Relaxed point defects in Mg3Ge3Al2P8 (P-4)

Each is one defect in a periodic cell, named by the atoms that it adds and removes. Nearby atoms may have rearranged, and its site needn't be the most stable one. Unless it was free, the lattice is the bulk crystal's, which may come from another functional.

Mg in place of one P atom (Al8Ge12Mg13P31, charge +1), loosely relaxed in r2SCAN:
64
Lattice="-11.3426 0 0 0 -11.3426 0 -5.6713 -5.6713 10.7634" pbc="T T T"
Mg -5.762 -11.346 0.012
Mg -10.972 -11.141 0.288
P -7.275 -7.129 1.238
P -1.626 -7.009 1.246
P -4.107 -9.982 1.32
P -9.799 -4.277 1.298
P -4.127 -4.206 1.323
P -1.476 -1.334 1.31
P -7.323 -1.404 1.365
Mg -8.796 -8.879 2.344
Ge -8.86 -11.511 2.643
Ge -8.463 -5.644 2.601
Ge -2.843 -11.39 2.674
Mg -5.654 -8.55 2.68
Ge -2.889 -5.644 2.659
Mg -11.386 -2.888 2.697
Mg -5.716 -2.809 2.7
Mg -11.853 -8.181 3.062
P -7.259 -10.117 4.014
P -9.787 -7.084 3.996
P -4.194 -7.018 4.039
P -7.143 -4.402 4.046
P -4.191 -12.682 4.076
P -12.868 -10.12 4.129
P -12.831 -4.417 4.069
P -9.919 -12.843 4.184
Al -11.332 -11.428 5.4
Al -5.694 -11.371 5.354
Al -2.886 -8.543 5.374
Al -11.339 -5.73 5.373
Al -5.668 -5.707 5.351
Al -8.514 -2.959 5.386
Al -2.839 -2.877 5.363
Al -8.466 -8.585 5.459
P -7.034 -12.877 6.613
P -4.426 -9.816 6.644
P -12.653 -7.226 6.627
P -4.37 -4.211 6.634
P -12.66 -12.895 6.658
P -10.031 -9.9 6.676
P -7.004 -7.144 6.677
P -9.982 -4.319 6.697
Mg -14.136 -11.283 7.901
Ge -11.34 -14.254 8.015
Ge -5.681 -14.167 7.995
Mg -8.482 -11.374 8.035
Mg -14.16 -5.694 7.983
Ge -11.322 -8.53 8.059
Ge -5.683 -8.448 8.091
Mg -8.423 -5.682 8.174
P -15.632 -12.775 9.187
P -12.779 -15.455 9.368
P -9.912 -12.976 9.357
P -12.736 -9.818 9.389
P -7.087 -9.755 9.398
P -9.969 -7.214 9.436
P -6.895 -15.486 9.529
P -15.587 -7.176 9.456
Ge -14.425 -14.233 10.509
Ge -8.495 -14.241 10.727
Mg -11.284 -11.38 10.721
Mg -5.651 -11.342 10.681
Ge -14.16 -8.525 10.731
Ge -8.477 -8.459 10.751

Mg in place of one P atom (Al8Ge12Mg13P31, charge +3), loosely relaxed in r2SCAN:
64
Lattice="-11.3426 0 0 0 -11.3426 0 -5.6713 -5.6713 10.7634" pbc="T T T"
Mg -5.711 -0.016 0.028
Mg -11.147 -11.329 0.232
P -4.087 -9.991 1.316
P -7.234 -7.135 1.296
P -1.626 -7.028 1.268
P -9.795 -4.257 1.288
P -4.148 -4.22 1.35
P -7.308 -1.397 1.337
P -1.548 -1.413 1.34
Mg -8.823 -8.832 2.39
Ge -8.766 -11.479 2.621
Ge -8.504 -5.592 2.63
Ge -2.85 -11.395 2.686
Mg -5.598 -8.619 2.726
Ge -2.9 -5.662 2.667
Mg -11.392 -2.899 2.706
Mg -5.717 -2.802 2.708
Mg -11.898 -8.14 3.154
P -7.261 -10.115 4.027
P -9.778 -7.063 4.012
P -9.929 -12.785 4.129
P -4.197 -12.685 4.075
P -12.895 -10.121 4.143
P -4.207 -7.024 4.051
P -12.834 -4.428 4.063
P -7.145 -4.383 4.051
Al -5.682 -5.714 5.348
Al -2.831 -2.877 5.335
Al -11.345 -11.404 5.392
Al -5.692 -11.394 5.365
Al -2.91 -8.561 5.397
Al -11.358 -5.72 5.382
Al -8.517 -2.918 5.36
Al -8.472 -8.578 5.482
P -7.025 -12.886 6.637
P -12.654 -7.24 6.625
P -4.351 -4.222 6.606
P -12.667 -12.893 6.657
P -10.038 -9.905 6.671
P -4.45 -9.839 6.675
P -7.005 -7.146 6.679
P -9.975 -4.308 6.675
Mg -14.139 -11.273 7.908
Ge -11.296 -14.229 7.972
Ge -5.679 -14.245 7.966
Mg -8.495 -11.38 8.03
Mg -14.193 -5.723 7.952
Ge -11.328 -8.544 8.053
Ge -5.709 -8.464 8.096
Mg -8.435 -5.69 8.164
P -12.751 -15.488 9.34
P -15.7 -12.82 9.285
P -9.909 -12.991 9.367
P -12.74 -9.829 9.395
P -7.119 -9.763 9.396
P -15.589 -7.203 9.434
P -9.982 -7.225 9.417
P -6.903 -15.5 9.531
Ge -13.985 -13.841 10.272
Ge -8.484 -14.246 10.737
Mg -11.228 -11.349 10.687
Mg -5.712 -11.284 10.747
Ge -14.157 -8.524 10.716
Ge -8.528 -8.491 10.743

Mg in place of one P atom (Al8Ge12Mg13P31, charge +5), relaxed in r2SCAN:
64
Lattice="-11.3426 0 0 0 -11.3426 0 -5.6713 -5.6713 10.7634" pbc="T T T"
P -7.399 -1.259 1.224
P -4.048 -9.978 1.306
P -7.233 -7.128 1.273
P -1.629 -7.005 1.263
P -9.803 -4.266 1.317
P -4.173 -4.245 1.34
P -1.579 -1.467 1.363
Mg -8.691 -8.749 2.5
Ge -8.48 -5.584 2.637
Mg -5.707 -2.76 2.638
Ge -2.829 -11.38 2.678
Mg -5.535 -8.584 2.674
Ge -2.914 -5.665 2.668
Mg -11.4 -2.926 2.701
Ge -8.363 -11.832 3.072
Mg -11.919 -8.075 3.182
P -4.192 -12.676 4.035
P -9.759 -7.05 4.031
P -7.125 -4.342 4.023
P -12.866 -10.11 4.123
P -7.225 -10.07 4.088
P -4.209 -7.022 4.064
P -12.849 -4.432 4.058
P -9.974 -12.838 4.224
Al -5.678 -5.691 5.331
Al -2.841 -2.875 5.311
Al -5.62 -11.442 5.413
Al -11.363 -11.345 5.45
Al -2.903 -8.573 5.384
Al -11.384 -5.714 5.38
Al -8.497 -2.989 5.429
Al -8.52 -8.538 5.57
P -12.675 -12.892 6.633
P -7.026 -12.884 6.631
P -12.658 -7.254 6.605
P -4.349 -4.211 6.592
P -10.041 -9.898 6.732
P -4.445 -9.852 6.674
P -6.993 -7.132 6.676
P -10.005 -4.329 6.682
Ge -5.668 -14.239 7.94
Mg -14.139 -11.297 7.925
Mg -14.178 -5.707 7.905
Ge -11.297 -14.211 7.957
Mg -8.478 -11.382 8.049
Ge -11.355 -8.524 8.073
Ge -5.712 -8.482 8.073
Mg -8.477 -5.703 8.151
P -12.758 -15.472 9.306
P -15.73 -12.83 9.312
P -6.983 -15.435 9.446
P -9.918 -12.978 9.353
P -12.759 -9.827 9.408
P -7.119 -9.75 9.396
P -15.559 -7.227 9.369
P -10 -7.234 9.44
Ge -13.973 -13.814 10.233
Mg -11.322 -16.94 10.748
Ge -8.491 -14.204 10.729
Mg -11.227 -11.347 10.658
Ge -14.219 -8.574 10.706
Mg -5.792 -5.849 10.659
Mg -5.726 -11.26 10.752
Ge -8.556 -8.518 10.752

Mg in place of one P atom (Al8Ge12Mg13P31, charge -1), relaxed in r2SCAN:
64
Lattice="-11.3426 0 0 0 -11.3426 0 -5.6713 -5.6713 10.7634" pbc="T T T"
Mg -5.703 -11.326 0.015
Mg -0.318 -11.32 0.045
Ge -2.897 -2.856 0.039
Ge -8.48 -2.805 0.043
P -4.098 -9.934 1.341
P -7.169 -7.03 1.292
P -1.597 -7.017 1.29
Mg -9.757 -9.825 1.395
P -9.767 -4.27 1.351
P -4.183 -4.274 1.351
P -7.154 -1.464 1.396
P -1.625 -1.475 1.431
Ge -2.884 -11.363 2.746
Mg -5.7 -8.52 2.707
Ge -8.484 -5.715 2.656
Ge -2.876 -5.659 2.665
Ge -8.481 -11.435 2.784
Mg -11.721 -8.506 2.802
Mg -5.678 -2.883 2.78
Mg -11.292 -2.838 2.759
P -9.869 -7.115 3.979
P -4.214 -12.68 4.139
P -7.098 -10.066 4.14
P -4.178 -7.007 4.069
P -12.821 -4.39 4.05
P -7.157 -4.428 4.094
P -9.788 -12.755 4.183
P -12.921 -10.109 4.222
Al -11.325 -5.739 5.307
Al -11.28 -11.39 5.384
Al -8.467 -8.546 5.364
Al -2.86 -8.488 5.418
Al -5.65 -5.701 5.385
Al -14.143 -2.861 5.369
Al -8.456 -2.908 5.411
Al -5.631 -11.308 5.456
P -12.609 -12.865 6.643
P -9.992 -4.269 6.598
P -6.969 -12.836 6.674
P -10.009 -9.851 6.674
P -4.35 -9.763 6.727
P -6.988 -7.151 6.683
P -12.656 -7.144 6.667
P -4.335 -4.194 6.661
Mg -14.106 -11.284 7.918
Ge -11.261 -14.23 7.967
Ge -5.617 -14.136 8.031
Mg -8.454 -11.32 8.043
Mg -8.518 -5.69 8.023
Ge -11.33 -8.49 8.05
Ge -5.669 -8.427 8.145
Mg -14.155 -5.643 8.077
P -12.66 -15.409 9.337
P -7.114 -15.403 9.314
P -9.929 -12.898 9.349
P -15.553 -12.779 9.262
P -12.765 -9.744 9.384
P -9.943 -7.212 9.426
P -7.072 -9.747 9.468
P -15.633 -7.103 9.551
Ge -14.111 -14.094 10.59
Ge -8.514 -14.162 10.722
Mg -16.959 -11.349 10.73
Mg -11.342 -11.322 10.689

Mg in place of one P atom (Al8Ge12Mg13P31, charge +2, atomic moments summing to 0.5 μB), loosely relaxed in r2SCAN:
64
Lattice="-11.3426 0 0 0 -11.3426 0 -5.6713 -5.6713 10.7634" pbc="T T T"
Mg -5.736 -0.016 0.017
Mg -11.067 -11.238 0.257
P -1.626 -7.015 1.248
P -4.103 -9.989 1.319
P -7.232 -7.111 1.266
P -9.795 -4.276 1.292
P -4.134 -4.208 1.335
P -1.512 -1.374 1.325
P -7.316 -1.409 1.352
Mg -8.786 -8.849 2.365
Ge -8.789 -11.507 2.65
Ge -8.478 -5.626 2.615
Ge -2.846 -11.391 2.678
Mg -5.625 -8.574 2.7
Ge -2.892 -5.652 2.66
Mg -11.39 -2.9 2.693
Mg -5.712 -2.81 2.71
Mg -11.859 -8.18 3.074
P -7.26 -10.11 4.024
P -9.788 -7.077 4
P -4.2 -7.015 4.044
P -4.192 -12.682 4.075
P -12.881 -10.119 4.133
P -12.837 -4.418 4.064
P -7.15 -4.391 4.05
P -9.935 -12.814 4.158
Al -5.678 -5.709 5.349
Al -11.344 -11.412 5.402
Al -5.688 -11.381 5.36
Al -2.895 -8.545 5.381
Al -11.351 -5.723 5.372
Al -8.52 -2.937 5.377
Al -2.837 -2.877 5.353
Al -8.477 -8.578 5.473
P -7.031 -12.878 6.623
P -12.654 -7.228 6.623
P -4.364 -4.218 6.621
P -12.669 -12.893 6.663
P -10.038 -9.901 6.679
P -4.433 -9.824 6.658
P -7.006 -7.145 6.677
P -9.988 -4.311 6.688
Mg -14.134 -11.274 7.911
Ge -11.332 -14.241 8.003
Ge -5.681 -14.202 7.98
Mg -8.49 -11.377 8.034
Mg -14.174 -5.708 7.97
Ge -11.329 -8.53 8.056
Ge -5.695 -8.455 8.09
Mg -8.429 -5.68 8.167
P -15.656 -12.796 9.218
P -12.766 -15.481 9.36
P -9.914 -12.986 9.36
P -12.736 -9.819 9.394
P -7.101 -9.757 9.393
P -15.589 -7.189 9.443
P -9.97 -7.219 9.422
P -6.902 -15.487 9.531
Ge -14.232 -14.079 10.46
Ge -8.496 -14.243 10.734
Mg -11.251 -11.358 10.7
Mg -5.676 -11.321 10.696
Ge -14.165 -8.529 10.721
Ge -8.5 -8.475 10.743

Mg in place of one P atom (Al8Ge12Mg13P31, charge +4, atomic moments summing to 0.4 μB), relaxed in r2SCAN:
64
Lattice="-11.3426 0 0 0 -11.3426 0 -5.6713 -5.6713 10.7634" pbc="T T T"
Mg -11.341 -0.066 0.015
P -1.639 -7.005 1.246
P -4.073 -9.978 1.316
P -7.218 -7.116 1.292
P -9.801 -4.276 1.308
P -4.154 -4.229 1.33
P -7.318 -1.356 1.276
P -1.561 -1.431 1.351
Mg -8.748 -8.843 2.408
Ge -8.483 -5.607 2.637
Ge -2.839 -11.381 2.682
Mg -5.565 -8.574 2.693
Ge -2.904 -5.657 2.663
Mg -11.4 -2.919 2.69
Mg -5.689 -2.8 2.689
Ge -8.462 -11.698 2.934
Mg -11.871 -8.147 3.083
P -9.775 -7.071 4.008
P -7.143 -4.361 4.042
P -4.189 -12.677 4.059
P -12.876 -10.105 4.125
P -7.211 -10.072 4.085
P -4.204 -7.011 4.057
P -12.843 -4.425 4.058
P -9.965 -12.813 4.18
Al -5.677 -5.694 5.342
Al -2.838 -2.879 5.328
Al -11.361 -11.363 5.429
Al -5.633 -11.418 5.409
Al -2.895 -8.549 5.384
Al -11.371 -5.726 5.366
Al -8.505 -2.955 5.409
Al -8.511 -8.548 5.526
P -12.681 -12.886 6.644
P -7.026 -12.874 6.635
P -12.657 -7.234 6.621
P -4.357 -4.21 6.609
P -10.04 -9.901 6.707
P -4.429 -9.831 6.677
P -6.999 -7.138 6.67
P -10.013 -4.308 6.675
Mg -14.139 -11.291 7.932
Mg -14.181 -5.706 7.936
Ge -11.327 -14.216 7.978
Ge -5.677 -14.225 7.963
Mg -8.489 -11.377 8.048
Ge -11.346 -8.526 8.06
Ge -5.712 -8.468 8.08
Mg -8.466 -5.693 8.136
P -12.767 -15.483 9.34
P -15.696 -12.824 9.286
P -9.93 -12.979 9.354
P -12.751 -9.817 9.402
P -7.113 -9.752 9.395
P -15.575 -7.215 9.399
P -9.987 -7.226 9.419
P -6.977 -15.453 9.464
Ge -14.064 -13.925 10.365
Ge -8.506 -14.214 10.727
Mg -11.244 -11.348 10.674
Mg -5.709 -11.285 10.727
Ge -14.204 -8.561 10.714
Ge -8.536 -8.496 10.74
Mg -11.342 -16.976 10.755

Al in place of one P atom (Al9Ge12Mg12P31, charge -2), relaxed in r2SCAN:
64
Lattice="-11.3426 0 0 0 -11.3426 0 -5.6713 -5.6713 10.7634" pbc="T T T"
Mg -5.707 -11.322 0.018
Mg -11.316 -5.7 0.023
Ge -2.89 -2.857 0.015
Ge -8.498 -2.8 0.038
Al -9.871 -10.037 1.166
P -7.195 -7.021 1.341
P -4.157 -4.285 1.344
P -4.105 -9.93 1.358
P -1.546 -7.089 1.377
P -9.774 -4.265 1.373
P -7.166 -1.454 1.398
P -1.618 -1.45 1.374
Ge -8.528 -11.337 2.682
Ge -2.847 -11.345 2.732
Mg -11.384 -8.544 2.736
Mg -5.689 -8.496 2.726
Ge -8.485 -5.682 2.715
Ge -2.85 -5.666 2.684
Mg -11.31 -2.807 2.738
Mg -5.658 -2.888 2.755
P -9.803 -12.684 4.12
P -4.182 -12.694 4.104
P -12.847 -10.041 4.149
P -7.13 -10.048 4.099
P -9.848 -7.012 4.1
P -4.177 -6.985 4.095
P -12.822 -4.357 4.071
P -7.138 -4.387 4.13
Al -11.3 -11.363 5.371
Al -5.656 -11.344 5.369
Al -14.176 -8.492 5.398
Al -8.464 -8.532 5.377
Al -11.345 -5.683 5.365
Al -5.646 -5.693 5.423
Al -14.141 -2.85 5.397
Al -8.478 -2.847 5.384
P -4.342 -9.868 6.621
P -10.001 -4.19 6.612
P -12.6 -12.841 6.668
P -6.973 -12.821 6.663
P -10.021 -9.842 6.674
P -6.964 -7.192 6.701
P -12.686 -7.112 6.7
P -4.333 -4.182 6.697
Ge -11.263 -14.195 8.036
Mg -14.142 -11.318 7.957
Mg -8.476 -11.326 8.036
Mg -8.53 -5.691 7.981
Ge -5.643 -14.141 8.056
Ge -5.631 -8.567 8.075
Ge -11.351 -8.486 8.05
Mg -14.184 -5.613 8.176
P -7.153 -15.415 9.313
P -15.582 -12.814 9.33
P -12.69 -15.367 9.409
P -9.917 -12.871 9.4
P -12.776 -9.754 9.387
P -9.952 -7.207 9.415
P -7.081 -9.8 9.455
P -15.654 -7.21 9.456
Mg -5.922 -5.761 10.632
Ge -14.195 -14.126 10.739
Mg -11.366 -11.32 10.719
Ge -8.496 -14.163 10.759

Al in place of one P atom (Al9Ge12Mg12P31, charge -1, atomic moments summing to 0.3 μB), relaxed in r2SCAN:
64
Lattice="-11.3426 0 0 0 -11.3426 0 -5.6713 -5.6713 10.7634" pbc="T T T"
Mg -5.693 -11.336 0.008
Ge -2.871 -2.852 0.018
Ge -8.492 -2.812 0.032
Al -9.815 -9.954 1.306
P -4.109 -9.933 1.346
P -1.585 -7.051 1.324
P -7.192 -7.036 1.323
P -4.147 -4.279 1.344
P -9.775 -4.266 1.358
P -7.171 -1.452 1.386
P -1.61 -1.45 1.395
Ge -8.485 -11.375 2.731
Ge -2.863 -11.349 2.729
Mg -5.691 -8.508 2.717
Ge -8.492 -5.693 2.687
Ge -2.855 -5.665 2.685
Mg -11.305 -2.822 2.746
Mg -11.508 -8.505 2.752
Mg -5.662 -2.877 2.756
P -9.799 -12.702 4.138
P -4.197 -12.674 4.116
P -7.116 -10.05 4.121
P -9.859 -7.032 4.058
P -4.178 -6.996 4.082
P -12.821 -4.369 4.065
P -7.151 -4.395 4.102
P -12.873 -10.057 4.154
Al -11.304 -11.367 5.37
Al -5.649 -11.329 5.417
Al -14.187 -8.496 5.405
Al -8.479 -8.529 5.367
Al -11.336 -5.696 5.352
Al -5.655 -5.69 5.393
Al -14.153 -2.85 5.379
Al -8.473 -2.867 5.396
P -10.007 -4.212 6.626
P -12.622 -12.844 6.653
P -6.972 -12.83 6.677
P -10.018 -9.85 6.668
P -4.342 -9.827 6.689
P -6.979 -7.165 6.683
P -12.666 -7.137 6.679
P -4.342 -4.186 6.675
Ge -11.29 -14.198 8.01
Mg -14.136 -11.318 7.981
Mg -8.475 -11.326 8.039
Ge -11.339 -8.495 8.048
Mg -8.525 -5.687 8.008
Ge -5.639 -14.15 8.054
Ge -5.657 -8.495 8.09
Mg -14.168 -5.641 8.093
P -7.129 -15.419 9.336
P -15.57 -12.835 9.338
P -12.686 -15.411 9.375
P -9.938 -12.881 9.379
P -12.761 -9.754 9.395
P -7.067 -9.776 9.446
P -9.941 -7.222 9.415
P -15.633 -7.183 9.472
Ge -8.52 -14.164 10.737
Ge -14.145 -14.144 10.698
Mg -11.354 -11.322 10.724
Mg -5.898 -5.704 10.724
Mg -16.978 -11.359 10.758

Ge in place of one Al atom (Al7Ge13Mg12P32, charge -1), relaxed in r2SCAN:
64
Lattice="-11.3426 0 0 0 -11.3426 0 -5.6713 -5.6713 10.7634" pbc="T T T"
Mg -5.705 -11.355 0.039
Ge -2.798 -8.543 0.011
Ge -8.489 -2.93 0.032
P -4.12 -9.951 1.349
P -9.797 -9.929 1.323
P -7.244 -7.056 1.326
P -4.116 -4.254 1.338
P -7.259 -1.443 1.344
P -1.564 -1.395 1.325
P -1.548 -7.07 1.358
P -9.825 -4.319 1.391
Ge -8.504 -11.346 2.658
Ge -2.843 -11.349 2.7
Mg -11.321 -8.507 2.743
Mg -5.661 -8.482 2.67
Ge -8.514 -5.698 2.739
Ge -2.821 -5.656 2.686
Mg -11.344 -2.825 2.715
Mg -5.671 -2.822 2.729
P -7.105 -10.071 3.961
P -4.149 -12.685 4.101
P -9.869 -12.625 4.076
P -12.846 -10.021 4.081
P -9.818 -7.038 4.14
P -4.197 -6.958 4.064
P -12.805 -4.369 4.079
P -7.159 -4.345 4.094
Al -5.671 -11.354 5.333
Al -8.519 -14.162 5.357
Al -11.387 -11.348 5.392
Al -2.856 -8.492 5.356
Al -11.328 -5.694 5.38
Al -5.621 -5.602 5.396
Al -14.123 -2.854 5.391
Ge -8.381 -8.564 5.521
P -6.998 -12.817 6.648
P -4.398 -9.823 6.632
P -12.667 -12.837 6.674
P -10.131 -9.922 6.731
P -12.679 -7.158 6.663
P -10.04 -4.165 6.653
P -4.296 -4.156 6.678
P -6.884 -6.95 6.792
Ge -5.672 -14.18 8.023
Mg -14.206 -11.332 7.979
Mg -8.521 -11.349 8.049
Ge -11.341 -14.169 8.064
Ge -11.397 -8.535 8.054
Ge -5.65 -8.448 8.069
Mg -14.177 -5.684 8.069
Mg -8.557 -5.63 8.065
P -7.054 -15.474 9.376
P -12.746 -15.45 9.424
P -15.633 -12.882 9.387
P -9.913 -12.925 9.428
P -12.75 -9.842 9.374
P -7.085 -9.753 9.384
P -9.988 -7.226 9.397
P -15.562 -7.271 9.455
Ge -14.195 -14.161 10.742
Mg -11.323 -11.35 10.737
Ge -8.527 -8.49 10.739
Mg -5.655 -5.688 10.725
Mg -5.7 -11.333 10.753

Al in place of one Mg atom (Al17Ge24Mg23P64, charge +1), relaxed in r2SCAN:
128
Lattice="0 11.3426 -10.7634 11.3426 0 -10.7634 -11.3426 0 -10.7634" pbc="T T T"
Ge 2.806 11.309 -29.573
Mg 0.01 8.496 -29.541
P 1.474 10.016 -28.172
Al -2.833 8.498 -26.894
Al 2.834 8.49 -26.892
Al 5.65 11.338 -26.921
P 1.306 7.15 -25.605
P -1.319 9.847 -25.607
P 4.348 9.853 -25.613
Ge -0.001 8.507 -24.221
Mg -2.835 11.339 -24.238
P 1.391 4.112 -22.887
P -1.41 7.23 -22.876
P 4.279 7.229 -22.869
P -4.273 9.781 -22.871
P 1.404 9.784 -22.874
P 7.076 9.799 -22.884
Ge -2.815 2.812 -21.484
Mg -0.004 5.679 -21.528
Mg 5.671 5.67 -21.5
Ge -8.527 8.532 -21.483
Ge -2.835 8.507 -21.523
Ge 2.837 8.506 -21.531
Mg 5.664 11.339 -21.519
P 1.482 1.343 -20.213
P 4.072 4.226 -20.185
P -1.547 4.267 -20.169
P -4.11 7.065 -20.184
P 1.564 7.069 -20.184
P 7.271 7.117 -20.187
P -7.232 9.949 -20.164
P -1.561 9.939 -20.179
P 4.111 9.933 -20.178
P 9.863 9.999 -20.211
Ge -2.807 0.034 -18.81
Mg -5.677 2.845 -18.802
Mg -0.009 2.845 -18.779
Mg 5.664 2.827 -18.809
Ge -8.506 5.671 -18.815
Ge -2.837 5.671 -18.815
Ge 2.829 5.665 -18.824
Ge 8.513 5.678 -18.825
Mg -5.665 8.495 -18.801
Mg 0.003 8.506 -18.815
Mg 5.68 8.514 -18.81
P 4.149 1.321 -17.455
P 7.149 4.363 -17.453
P 4.193 6.981 -17.453
P 7.193 10.023 -17.454
P -1.475 1.327 -17.41
P -4.185 4.355 -17.435
P 1.484 4.365 -17.424
P -7.158 6.987 -17.434
P -1.485 6.994 -17.441
P 9.858 6.977 -17.423
P -4.194 10.037 -17.448
P 1.49 10.025 -17.45
Al -5.651 0.004 -16.157
Al -2.851 8.508 -16.162
Al 2.843 8.509 -16.164
Al -0.001 0 -16.114
Al 2.831 2.844 -16.13
Al -2.834 2.852 -16.129
Al -5.671 5.671 -16.141
Al -0.004 5.692 -16.129
Al 5.671 5.672 -16.145
P 6.976 1.488 -14.87
P -6.989 4.18 -14.856
P -4.354 7.161 -14.855
P -1.327 9.865 -14.881
P 4.365 9.853 -14.871
P -4.348 1.487 -14.85
P 1.319 1.494 -14.842
P 10.021 4.146 -14.839
P -1.306 4.191 -14.842
P 4.361 4.189 -14.843
P 1.321 7.196 -14.837
P 6.981 7.153 -14.842
Mg 2.836 0.001 -13.474
Ge -5.671 2.837 -13.472
Ge 0 2.836 -13.457
Ge 5.676 2.83 -13.466
Mg -8.496 5.675 -13.485
Mg -2.845 5.666 -13.485
Mg 2.828 5.677 -13.483
Mg 8.515 5.665 -13.483
Ge -5.67 8.506 -13.471
Ge -0.032 8.538 -13.478
Ge 5.667 8.514 -13.466
Mg -2.846 11.335 -13.512
P -7.075 1.544 -12.12
P 9.997 1.48 -12.077
P -1.404 1.558 -12.111
P 4.274 1.562 -12.108
P -4.278 4.113 -12.105
P 1.409 4.114 -12.113
P 7.115 4.076 -12.108
P -1.39 7.232 -12.125
P 4.228 7.267 -12.108
P 1.345 9.864 -12.076
Mg -5.664 0.002 -10.755
Mg 0 0 -10.76
Al 11.342 0.001 -10.762
Ge -8.534 2.812 -10.807
Ge -2.836 2.836 -10.767
Ge 2.837 2.837 -10.761
Mg 0.004 5.663 -10.765
Mg 5.671 5.672 -10.781
Ge -2.807 8.531 -10.807
P -4.11 1.409 -9.415
P 1.562 1.405 -9.418
P 7.234 1.393 -9.403
P -1.564 4.273 -9.42
P 4.111 4.277 -9.42
P 1.548 7.075 -9.407
Ge -2.837 0.001 -8.067
Ge 2.836 -0.001 -8.068
Mg -0.002 2.836 -8.052
P -1.491 1.319 -6.686
P 4.193 1.305 -6.685
P 1.485 4.349 -6.677
Al 0 0 -5.409
Al -2.845 2.833 -5.4
Al 2.85 2.833 -5.398
Al 0.004 5.651 -5.366
P 1.327 1.476 -4.116
Mg 2.847 0.007 -2.748
Ge 0.033 2.806 -2.714

Ge in place of one Al atom (Al15Ge25Mg24P64, charge +1), relaxed in r2SCAN:
128
Lattice="0 11.3426 -10.7634 11.3426 0 -10.7634 -11.3426 0 -10.7634" pbc="T T T"
P 1.454 10.03 -28.223
Al 2.846 8.503 -26.888
P 1.315 7.167 -25.624
P -1.31 9.889 -25.593
P 4.361 9.853 -25.62
Ge 0.041 8.517 -24.216
Mg 2.864 11.308 -24.215
P 1.396 4.121 -22.883
P 4.267 7.226 -22.876
P -1.41 7.258 -22.9
P -4.272 9.787 -22.874
P 7.077 9.787 -22.879
P 1.415 9.788 -22.846
Ge -2.828 2.838 -21.534
Mg -5.671 5.671 -21.523
Mg -0.002 5.688 -21.535
Mg 5.672 5.67 -21.52
Ge -2.836 8.517 -21.52
Ge 2.854 8.5 -21.507
Mg -5.685 11.339 -21.511
P 1.557 1.413 -20.205
P -1.558 4.273 -20.181
P 4.114 4.264 -20.173
P -4.107 7.073 -20.18
P 1.56 7.076 -20.172
P 7.23 7.077 -20.174
P -7.256 9.931 -20.154
P -1.563 9.939 -20.166
P 4.12 9.945 -20.167
P 9.787 9.929 -20.203
Ge 2.828 0.038 -18.834
Mg -5.675 2.835 -18.802
Mg 5.674 2.837 -18.798
Mg 0.033 2.863 -18.836
Ge -8.509 5.67 -18.82
Ge -2.834 5.672 -18.82
Ge 2.839 5.671 -18.822
Ge 8.505 5.671 -18.822
Mg -5.665 8.506 -18.803
Mg 0 8.507 -18.794
Mg 5.67 8.503 -18.797
Mg 11.312 8.479 -18.836
Ge 2.837 11.341 -18.811
Ge 8.515 11.305 -18.833
P -1.453 1.314 -17.46
P 4.179 1.313 -17.428
P -4.181 4.351 -17.439
P 1.484 4.359 -17.432
P 7.161 4.358 -17.434
P -7.16 6.991 -17.439
P -1.488 6.981 -17.433
P 4.182 6.985 -17.433
P 9.859 6.984 -17.433
P -4.188 10.026 -17.436
P 1.485 10.028 -17.434
P 7.164 10.03 -17.428
Al 2.837 2.842 -16.164
Al 8.506 8.5 -16.164
Ge 0 0 -16.145
Al -2.846 2.838 -16.124
Al -5.671 5.671 -16.137
Al 0.002 5.677 -16.14
Al 5.672 5.671 -16.145
Al -2.835 8.508 -16.145
Al 2.833 8.508 -16.145
Al -5.665 11.34 -16.143
P -4.36 1.488 -14.855
P 6.983 1.491 -14.857
P -6.985 4.178 -14.855
P -1.314 4.174 -14.861
P 4.35 4.176 -14.854
P 10.026 4.184 -14.854
P -4.356 7.163 -14.854
P 1.317 7.157 -14.852
P 6.995 7.165 -14.853
P -1.315 9.853 -14.857
P 4.36 9.851 -14.857
P 1.312 1.451 -14.829
Mg -2.861 0.033 -13.452
Ge -5.671 2.84 -13.462
Ge -0.038 2.826 -13.453
Ge 5.672 2.835 -13.469
Mg -8.504 5.669 -13.487
Mg -2.836 5.673 -13.487
Mg 2.837 5.674 -13.487
Mg 8.508 5.668 -13.486
Ge -5.669 8.503 -13.462
Ge -0.002 8.506 -13.475
Ge 5.672 8.508 -13.469
P -7.075 1.556 -12.116
P -1.413 1.555 -12.083
P 4.273 1.556 -12.111
P 9.939 1.562 -12.121
P -4.265 4.117 -12.113
P 1.411 4.085 -12.136
P 7.073 4.112 -12.112
P -1.395 7.222 -12.119
P 4.27 7.231 -12.112
P 1.404 9.781 -12.122
Ge 2.839 2.827 -10.756
Ge -8.501 2.853 -10.78
Mg 0.004 5.654 -10.773
Ge -2.841 8.491 -10.78
Ge 2.828 8.505 -10.771
Mg 0.001 0 -10.736
Mg 5.686 0.002 -10.747
Ge -2.852 2.843 -10.743
P -4.118 1.396 -9.406
P 1.566 1.404 -9.404
P 7.258 1.411 -9.392
P -1.557 4.267 -9.408
P 4.109 4.269 -9.415
P 1.559 7.069 -9.419
Ge -2.837 0.002 -8.048
Mg 0.002 2.835 -8.031
P -1.485 1.315 -6.671
P 4.188 1.317 -6.672
P 1.489 4.361 -6.669
Al 0 0 -5.379
Al 5.665 0.002 -5.379
Al -2.834 2.835 -5.382
Al 2.835 2.833 -5.38
Al -0.001 5.665 -5.377
P 1.315 1.488 -4.092
Mg -2.834 0 -2.73
Mg 2.836 -0.001 -2.729
Ge 0.002 2.838 -2.711
Mg 0 0 -0.019
